Relaxed structures: Fm-3m Pd(100) on I4/mmm TiAl3(001)

2 cells of Pd(100) on 1 of TiAl3(001), with [010] along [100]; the film is strained by −2.1% and −2.1% in the plane and +3.1% along its normal. The learned potential PET-MAD placed the film on the substrate, for up to three pairs of terminations. DFT then relaxed up to 6 Å on each side of the interface, with the rest of the substrate held and the rest of the film rigid, and the same atoms of each slab alone.

The interface (Al9Pd12Ti3), relaxed in r2SCAN+rVV10:
24
Lattice="3.8156 0 0 0 3.8156 0 0 0 35.84" pbc="T T F"
Al 3.814 3.811 6.753
Ti 1.906 1.902 6.857
Al 3.814 1.909 8.903
Al 1.904 3.814 8.902
Al 1.907 1.908 11.041
Ti 0 0 11.104
Al 1.907 0 13.223
Al 3.815 1.908 13.223
Al 0 0 15.326
Ti 1.908 1.908 15.357
Al 1.908 0.001 17.43
Al 0 1.908 17.43
Pd 0 0.001 19.128
Pd 1.908 1.909 19.088
Pd 1.908 0.001 21.175
Pd 0 1.909 21.175
Pd 0 0.001 23.223
Pd 1.908 1.909 23.188
Pd 1.908 0.001 25.218
Pd 0 1.909 25.218
Pd 1.903 1.903 27.216
Pd 3.811 3.811 27.216
Pd 3.81 1.903 29.204
Pd 1.902 3.811 29.204

The strained slab of Fm-3m Pd(100) alone (Pd12), relaxed in r2SCAN+rVV10:
12
Lattice="3.8156 0 0 0 3.8156 0 0 0 23.04" pbc="T T F"
Pd 0.003 0.003 6.495
Pd 1.911 1.911 6.495
Pd 1.911 0.003 8.496
Pd 0.003 1.91 8.495
Pd 0.003 0.003 10.51
Pd 1.911 1.91 10.51
Pd 1.911 0.002 12.514
Pd 0.003 1.91 12.514
Pd 1.906 1.904 14.512
Pd 3.814 3.812 14.512
Pd 3.813 1.904 16.5
Pd 1.905 3.812 16.5

The interface (Al9Pd12Ti3), relaxed in r2SCAN+rVV10:
24
Lattice="3.8156 0 0 0 3.8156 0 0 0 35.84" pbc="T T F"
Al 1.906 0.002 6.694
Al 0 1.908 6.694
Ti 0.001 3.814 8.734
Al 1.907 1.908 8.793
Al 1.907 0 10.879
Al 0 1.907 10.88
Al 3.814 0.001 13.024
Ti 1.907 1.908 13.011
Al 1.905 0.002 15.167
Al 3.813 1.91 15.167
Ti 3.812 0.003 17.294
Al 1.904 1.911 17.4
Pd 1.903 0.003 19.175
Pd 3.811 1.911 19.175
Pd 1.903 1.911 21.229
Pd 3.811 0.004 21.259
Pd 1.902 0.004 23.256
Pd 3.81 1.912 23.256
Pd 3.81 0.004 25.267
Pd 1.902 1.911 25.267
Pd 3.805 1.906 27.265
Pd 1.897 3.814 27.265
Pd 1.896 1.906 29.253
Pd 3.804 3.814 29.253
